Relaxed structures: I-42d AgAlS2(101) on P4/nmm BaHfN2(001)

2 cells of AgAlS2(101) on 4 of BaHfN2(001), with [010] along [110]; the film is strained by +2.2% and −0.8% in the plane and −0.9% along its normal. The learned potential PET-MAD placed the film on the substrate, for up to three pairs of terminations. DFT then relaxed up to 6 Å on each side of the interface, with the rest of the substrate held and the rest of the film rigid, and the same atoms of each slab alone.

The interface (16 Ag, 16 Al, 24 Ba, 24 Hf, 48 N and 32 S atoms), relaxed in r2SCAN+rVV10:
160
Lattice="4.1228 4.1228 0 -8.2456 8.2456 0 0 0 57.6" pbc="T T F"
Ba 0.004 2.057 7.108
Ba -4.119 6.18 7.108
Ba 0.004 6.18 7.108
Ba -4.119 10.303 7.108
N -2.068 4.116 7.456
N 2.055 4.116 7.456
N -6.191 8.239 7.456
N -2.068 8.239 7.456
Hf -2.062 4.12 9.42
Hf 2.061 4.12 9.42
Hf -6.185 8.243 9.42
Hf -2.062 8.243 9.42
N 0 4.122 10.141
N 4.123 4.122 10.141
N -2.06 6.182 10.143
N 2.063 6.182 10.143
N -4.123 8.244 10.141
N 0 8.244 10.141
N -6.183 10.305 10.143
N -2.06 10.305 10.143
Hf 0.001 2.061 10.852
Hf -4.122 6.184 10.852
Hf 0.001 6.183 10.852
Hf -4.122 10.306 10.852
N 0 2.061 12.831
N -4.123 6.184 12.831
N 0 6.184 12.831
N -4.123 10.307 12.831
Ba -2.061 4.123 13.049
Ba 2.061 4.123 13.049
Ba -6.184 8.246 13.049
Ba -2.061 8.246 13.049
Ba 0 2.061 15.58
Ba -4.123 6.184 15.58
Ba 0 6.184 15.58
Ba -4.123 10.307 15.58
N -2.061 4.123 15.798
N 2.061 4.123 15.798
N -6.184 8.246 15.798
N -2.061 8.246 15.798
Hf -2.061 4.123 17.778
Hf 2.061 4.123 17.778
Hf -6.184 8.246 17.778
Hf -2.061 8.246 17.778
N 0 0 18.492
N -2.061 2.061 18.492
N 2.061 2.061 18.492
N -4.123 4.123 18.492
N 0 4.123 18.492
N -6.184 6.184 18.492
N -2.061 6.184 18.492
N -4.123 8.246 18.492
Hf 0 2.061 19.207
Hf -4.123 6.184 19.207
Hf 0 6.184 19.207
Hf -4.123 10.307 19.207
N 0 2.061 21.187
N -4.123 6.184 21.187
N 0 6.184 21.187
N -4.123 10.307 21.187
Ba -2.061 4.123 21.404
Ba 2.061 4.123 21.404
Ba -6.184 8.246 21.404
Ba -2.061 8.246 21.404
Ba 0 2.061 23.936
Ba -4.123 6.184 23.936
Ba 0 6.184 23.936
Ba -4.123 10.307 23.936
N -2.061 4.123 24.154
N 2.061 4.123 24.154
N -6.184 8.246 24.154
N -2.061 8.246 24.154
Hf -2.075 4.146 26.131
Hf 2.066 4.131 26.104
Hf -6.169 8.233 26.126
Hf -2.064 8.234 26.156
N -2.062 2.086 26.741
N -0.007 4.139 26.75
N -8.226 8.247 26.776
N -6.174 10.297 26.767
N -4.139 4.171 26.916
N -6.142 6.165 26.888
N -4.114 8.193 26.918
N -2.115 6.197 26.959
Hf 0.006 2.079 27.446
Hf 0.021 6.181 27.536
Hf -4.122 10.314 27.509
Hf -4.145 6.174 27.707
N 0.034 2.107 29.392
N 0.244 6.11 29.436
N -4.127 10.311 29.43
Ba -6.346 8.467 29.795
Ba -1.917 3.838 29.87
Ba 2.032 4.136 29.857
N -4.293 6.182 29.851
Ba -2.18 8.368 29.853
Al -4.075 6.284 31.67
S -1.891 5.987 32.042
S -4.066 12.019 32.312
S -4.619 8.372 32.605
S 1.617 6.32 32.878
Al 2.459 4.377 33.478
S -4.879 4.953 33.516
Al -0.524 6.838 33.508
Al -6.567 8.693 33.62
S 1.209 2.669 34.114
Ag -3.107 9.064 34.557
Ag -1.253 3.379 34.753
S -1.024 5.763 35.442
S -7.082 7.509 35.472
Ag -3.66 5.545 35.704
Ag 2.776 3.558 35.986
S -1.674 1.843 36.827
S -3.739 8.017 36.823
Al 0.237 6.139 37.255
Al -5.947 8.201 37.255
S 1.863 2.08 37.866
S -0.198 8.264 37.866
Al -0.26 2.514 38.483
Al -2.321 8.698 38.483
S -0.416 4.728 38.889
S -6.6 6.789 38.889
Ag -2.812 5.057 39.719
Ag -4.873 11.241 39.719
S -0.789 1.356 40.341
S -2.851 7.541 40.341
Ag 0.847 5.53 40.962
Ag -5.337 7.592 40.962
S -3.614 3.801 41.797
S -5.676 9.985 41.797
Al 0.355 1.899 42.202
Al -1.707 8.083 42.202
S -0.08 4.023 42.812
S -2.141 10.207 42.812
Al -2.204 4.457 43.43
Al -4.265 10.641 43.43
S -0.298 0.487 43.836
S -2.359 6.671 43.836
Ag 1.429 4.939 44.665
Ag -4.755 7.001 44.665
S -2.733 3.3 45.287
S -4.794 9.484 45.287
Ag 0.963 1.231 45.934
Ag -1.098 7.415 45.934
S 0.664 3.652 46.734
S -5.521 5.713 46.734
Al -1.552 3.804 47.134
Al -3.613 9.988 47.134
S -2.018 5.917 47.794
S -4.08 12.101 47.794
Al 2.024 4.223 48.49
Al -4.16 6.284 48.49
S -2.363 2.371 48.704
S -4.424 8.556 48.704
Ag -0.568 7.372 49.216
Ag -6.752 9.433 49.216
Ag -0.511 3.026 50.017
Ag -2.572 9.21 50.017
S 1.769 3.325 50.492
S -4.415 5.386 50.492

The strained slab of I-42d AgAlS2(101) alone (16 Ag, 16 Al and 32 S atoms), relaxed in r2SCAN+rVV10:
64
Lattice="4.1228 4.1228 0 -8.2456 8.2456 0 0 0 32" pbc="T T F"
S -1.813 6.024 6.717
S -7.997 8.085 6.717
S 1.721 6.406 7.539
S -4.462 8.467 7.539
Al 2.496 4.359 7.707
Al -3.687 6.42 7.707
Al -0.382 6.714 8.254
Al -6.566 8.776 8.254
S 1.366 2.769 8.74
S -4.818 4.83 8.739
Ag -1.085 3.167 9.521
Ag -3.147 9.351 9.521
S -0.912 5.629 10.182
S -7.096 7.691 10.182
Ag 2.763 3.552 10.721
Ag -3.421 5.613 10.721
S -1.673 1.843 11.634
S -3.735 8.027 11.633
Al 0.236 6.149 12.04
Al -5.948 8.21 12.04
S 1.863 2.089 12.65
S -0.199 8.273 12.65
Al -0.261 2.523 13.268
Al -2.322 8.707 13.268
S -0.416 4.737 13.674
S -6.601 6.798 13.674
Ag -2.812 5.067 14.504
Ag -4.874 11.251 14.504
S -0.79 1.366 15.126
S -2.852 7.55 15.126
Ag 0.846 5.54 15.747
Ag -5.338 7.601 15.747
S -3.615 3.811 16.582
S -5.676 9.995 16.582
Al 0.354 1.908 16.987
Al -1.707 8.092 16.987
S -0.081 4.033 17.597
S -2.142 10.217 17.597
Al -2.204 4.466 18.215
Al -4.266 10.651 18.215
S -0.299 0.496 18.621
S -2.36 6.68 18.621
Ag 1.428 4.949 19.45
Ag -4.756 7.01 19.45
S -2.734 3.309 20.072
S -4.795 9.493 20.072
Ag 0.963 1.24 20.719
Ag -1.099 7.424 20.719
S 0.663 3.661 21.519
S -5.521 5.723 21.519
Al -1.552 3.813 21.919
Al -3.614 9.998 21.919
S -2.019 5.926 22.579
S -4.08 12.11 22.579
Al 2.024 4.232 23.275
Al -4.161 6.294 23.275
S -2.363 2.381 23.489
S -4.425 8.565 23.489
Ag -0.568 7.381 24.001
Ag -6.753 9.443 24.001
Ag -0.511 3.036 24.802
Ag -2.573 9.22 24.802
S 1.768 3.334 25.277
S -4.416 5.396 25.277

The interface (16 Ag, 16 Al, 24 Ba, 24 Hf, 48 N and 32 S atoms), relaxed in r2SCAN+rVV10:
160
Lattice="4.1228 4.1228 0 -8.2456 8.2456 0 0 0 57.6" pbc="T T F"
Ba 0.004 2.057 6.969
Ba -4.119 6.18 6.969
Ba 0.004 6.18 6.969
Ba -4.119 10.303 6.969
N -2.068 4.116 7.318
N 2.055 4.116 7.318
N -6.191 8.239 7.318
N -2.068 8.239 7.318
Hf -2.062 4.12 9.281
Hf 2.061 4.12 9.281
Hf -6.185 8.243 9.281
Hf -2.062 8.243 9.281
N 0 4.122 10.002
N 4.123 4.122 10.002
N -2.06 6.182 10.004
N 2.063 6.182 10.004
N -4.123 8.244 10.002
N 0 8.244 10.002
N -6.183 10.305 10.004
N -2.06 10.305 10.004
Hf 0.001 2.061 10.714
Hf -4.122 6.184 10.714
Hf 0.001 6.183 10.714
Hf -4.122 10.306 10.714
N 0 2.061 12.692
N -4.123 6.184 12.692
N 0 6.184 12.692
N -4.123 10.307 12.692
Ba -2.061 4.123 12.91
Ba 2.061 4.123 12.91
Ba -6.184 8.246 12.91
Ba -2.061 8.246 12.91
Ba 0 2.061 15.441
Ba -4.123 6.184 15.441
Ba 0 6.184 15.441
Ba -4.123 10.307 15.441
N -2.061 4.123 15.659
N 2.061 4.123 15.659
N -6.184 8.246 15.659
N -2.061 8.246 15.659
Hf -2.061 4.123 17.639
Hf 2.061 4.123 17.639
Hf -6.184 8.246 17.639
Hf -2.061 8.246 17.639
N 0 0 18.353
N -2.061 2.061 18.353
N 2.061 2.061 18.353
N -4.123 4.123 18.353
N 0 4.123 18.353
N -6.184 6.184 18.353
N -2.061 6.184 18.353
N -4.123 8.246 18.353
Hf 0 2.061 19.068
Hf -4.123 6.184 19.068
Hf 0 6.184 19.068
Hf -4.123 10.307 19.068
N 0 2.061 21.048
N -4.123 6.184 21.048
N 0 6.184 21.048
N -4.123 10.307 21.048
Ba -2.061 4.123 21.265
Ba 2.061 4.123 21.265
Ba -6.184 8.246 21.265
Ba -2.061 8.246 21.265
Ba 0 2.061 23.797
Ba -4.123 6.184 23.797
Ba 0 6.184 23.797
Ba -4.123 10.307 23.797
N -2.061 4.123 24.015
N 2.061 4.123 24.015
N -6.184 8.246 24.015
N -2.061 8.246 24.015
Hf -2.04 4.122 25.973
Hf 2.083 4.105 25.992
Hf -6.192 8.238 26.01
Hf -2.072 8.255 25.988
N -2.024 2.048 26.619
N -4.116 4.124 26.596
N 0.034 4.106 26.649
N -2.049 6.194 26.636
N -4.14 8.241 26.728
N -8.24 8.239 26.795
N -6.188 10.292 26.759
N -2.073 10.31 26.757
Hf 0.028 6.193 27.319
Hf -0.022 2.089 27.447
Hf -4.078 6.133 27.386
Hf -4.131 10.28 27.497
N -4.029 6.1 29.348
N 0.108 6.233 29.251
N -0.181 2.332 29.413
N -4.123 10.199 29.473
Ba -5.944 7.941 29.603
Ba 1.809 4.293 29.76
Ba -1.885 7.965 29.844
Ba -2.226 4.123 30.114
Ag 0.286 1.645 31.289
Ag -4.046 10.025 31.564
S -0.812 6.252 32.302
S -6.997 8.126 32.569
Ag -2.935 6.41 33.503
Ag 3.117 4.468 33.596
S -1.704 2.745 33.728
S -3.762 8.849 33.794
Al 0.178 6.817 34.159
Al -5.948 8.878 34.354
S 1.778 2.789 34.797
S -4.37 4.863 34.779
Al -0.338 3.306 35.436
Al -2.326 9.479 35.455
S -0.387 5.497 35.921
S -6.623 7.527 36.01
Ag 3.259 3.764 36.639
Ag -2.851 5.799 36.623
S -0.742 2.112 37.316
S -2.803 8.296 37.316
Ag 0.895 6.286 37.937
Ag -5.29 8.347 37.937
S -3.567 4.556 38.772
S -5.628 10.741 38.772
Al 0.402 2.654 39.177
Al -1.659 8.838 39.177
S -0.033 4.778 39.787
S -6.217 6.84 39.787
Al -2.156 5.212 40.405
Al -4.217 11.396 40.405
S -0.25 1.242 40.811
S -2.312 7.426 40.811
Ag 1.476 5.695 41.641
Ag -4.708 7.756 41.641
S -2.686 4.055 42.262
S -4.747 10.239 42.262
Ag 1.013 2.045 42.883
Ag -1.049 8.229 42.883
S 0.674 4.439 43.719
S -5.51 6.5 43.719
Al -1.541 4.598 44.124
Al -3.603 10.782 44.124
S 0.085 0.538 44.734
S -1.976 6.722 44.734
Al 2.085 5.094 45.352
Al -4.099 7.156 45.352
S -2.194 3.186 45.758
S -4.255 9.37 45.758
Ag -0.476 7.633 46.65
Ag -6.66 9.694 46.65
S 1.563 3.947 47.207
S -4.621 6.008 47.207
Ag -0.902 3.803 47.873
Ag -2.963 9.987 47.873
S -1.289 6.239 48.636
S -7.474 8.301 48.636
Al 2.657 4.48 49.131
Al -3.528 6.541 49.131
Al 0.312 7.369 49.654
Al -5.872 9.43 49.654
S -1.772 2.458 49.844
S -3.833 8.642 49.844
S 1.961 3.047 50.662
S -4.223 5.108 50.662

The strained slab of I-42d AgAlS2(101) alone (16 Ag, 16 Al and 32 S atoms), relaxed in r2SCAN+rVV10:
64
Lattice="4.1228 4.1228 0 -8.2456 8.2456 0 0 0 32" pbc="T T F"
S -0.721 6.588 6.73
S -6.905 8.649 6.73
Ag -1.051 4.3 7.149
Ag -3.112 10.484 7.149
Ag 3.305 4.233 7.988
Ag -2.879 6.295 7.988
S -1.657 2.456 8.501
S -3.719 8.64 8.501
Al 0.195 6.833 8.723
Al -5.989 8.895 8.723
S 1.878 2.785 9.424
S -4.307 4.846 9.424
Al -0.232 3.256 10.082
Al -2.294 9.44 10.082
S -0.378 5.47 10.472
S -6.562 7.532 10.472
Ag 3.382 3.713 11.276
Ag -2.802 5.774 11.276
S -0.741 2.079 11.93
S -2.803 8.264 11.93
Ag 0.895 6.253 12.55
Ag -5.289 8.315 12.55
S -3.566 4.524 13.386
S -5.627 10.708 13.386
Al 0.403 2.622 13.791
Al -1.658 8.806 13.791
S -0.032 4.746 14.401
S -6.216 6.808 14.401
Al -2.155 5.18 15.019
Al -4.217 11.364 15.019
S -0.25 1.21 15.425
S -2.311 7.394 15.425
Ag 1.477 5.662 16.254
Ag -4.707 7.724 16.254
S -2.685 4.023 16.876
S -4.746 10.207 16.876
Ag 1.013 2.013 17.497
Ag -1.048 8.197 17.497
S 0.675 4.406 18.332
S -5.51 6.468 18.332
Al -1.54 4.565 18.738
Al -3.602 10.749 18.738
S 0.086 0.505 19.348
S -1.975 6.69 19.348
Al 2.086 5.062 19.965
Al -4.099 7.123 19.965
S -2.193 3.153 20.371
S -4.255 9.337 20.371
Ag -0.475 7.6 21.263
Ag -6.659 9.662 21.263
S 1.564 3.915 21.82
S -4.62 5.976 21.82
Ag -0.901 3.771 22.487
Ag -2.962 9.955 22.487
S -1.289 6.207 23.249
S -7.473 8.268 23.249
Al 2.657 4.447 23.744
Al -3.527 6.509 23.744
Al 0.313 7.337 24.268
Al -5.871 9.398 24.268
S -1.771 2.425 24.457
S -3.832 8.61 24.457
S 1.962 3.014 25.276
S -4.222 5.076 25.276
